Relaxed crystal structures

VCoB8 (Fdd2), relaxed in r2SCAN:
{"group": "Fdd2", "cell": {"a": 9.49, "b": 10.791, "c": 5.826}, "sites": [["V", "8a", 0, 0, 0.01], ["Co", "8a", 0, 0, 0.5172], ["B", "16b", 0.1174, 0.1565, 0.0108], ["B", "16b", -0.0732, 0.1881, 0.0049], ["B", "16b", 0.119, 0.1565, 0.5086], ["B", "16b", -0.0783, 0.1858, 0.5125]]}

MoCoB3 (Cmcm), relaxed in r2SCAN:
{"group": "Cmcm", "cell": {"a": 3.092, "b": 17.691, "c": 3.036}, "sites": [["Mo", "4c", 0, 0.4254, 0.25], ["Co", "4c", 0, 0.7048, 0.25], ["B", "4c", 0, 0.0258, 0.25], ["B", "4c", 0, 0.1294, 0.25], ["B", "4c", 0, 0.8175, 0.25]]}
